PdAl4Si (P4/mmm)

This crystal was built from PtAl4Si (P4/mmm; itself a constructed crystal) by replacing Pt by Pd.

How was it computed?
Structure relaxed by r2SCAN in our DFT code. Relaxed separately: the hybrid HSE06 (our DFT code), PBEsol (our DFT code) and the machine-learned potential PET-OMat-S.

Computing times, on virtual CPUs of a shared AMD EPYC server
Method | k-points | One run
r2SCAN (our DFT code) | 9×9×7 | 25 s on 1 CPU
r2SCAN (VASP) | 9×9×7 | not given
PBEsol (our DFT code) | 9×9×7 | 13 s on 1 CPU
SCAN+rVV10 (VASP) | 9×9×7 | not given
r2SCAN+rVV10 (VASP) | 9×9×7 | not given
HSE06 (our DFT code) | 7×7×6 | 30 s on 2 CPUs
PET-OMat-S | n/a | under 1 s on 1 CPU
One run is the wall time to compute the 6-atom cell from scratch, at fixed geometry with those k-points, plus any analysis of its bands, orbitals and charges, which differs between methods.

HSE06 tends to make a metal's bands too wide and its moments too large, so a GGA is often nearer to measurement. The density of states is a broadened average over interpolated bands, and can be 20% or more from the value at the Fermi level itself.

Where are the atoms?
data_PdAl4Si
_symmetry_space_group_name_H-M 'P4/mmm'
_symmetry_Int_Tables_number 123
_cell_length_a 4.231
_cell_length_b 4.231
_cell_length_c 5.826
_cell_angle_alpha 90
_cell_angle_beta 90
_cell_angle_gamma 90
loop_
_atom_site_label
_atom_site_fract_x
_atom_site_fract_y
_atom_site_fract_z
Al1 0 0.5 0.2396
Si1 0.5 0.5 0.5
Pd1 0 0 0

What is known of its stability?
At 0 K, r2SCAN finds no imaginary vibration at the zone centre.

What does the calculation predict?
Property | Method and value
Formation energy (eV/atom) | r2SCAN gives −0.315, HSE06 gives −0.363, PBEsol gives −0.309, PET-OMat-S gives −0.321
Volume per atom (Å³) | r2SCAN gives 17.39, HSE06 gives 17.36, PBEsol gives 17.34, PET-OMat-S gives 17.73
Bulk modulus (GPa) | HSE06 gives 102, PBEsol gives 98, PET-OMat-S gives 91
Density of states at E_F (states/eV per atom) | r2SCAN gives 0.30, HSE06 gives 0.20, PBEsol gives 0.33
Shear modulus (GPa) | PBEsol gives 25, PET-OMat-S gives 27
Debye temperature from elasticity (K) | PBEsol gives 332, PET-OMat-S gives 343

It has no band gap in r2SCAN. It has none in HSE06 either. RPA@r2SCAN in the program VASP has no result, as it didn't converge within the allowed steps.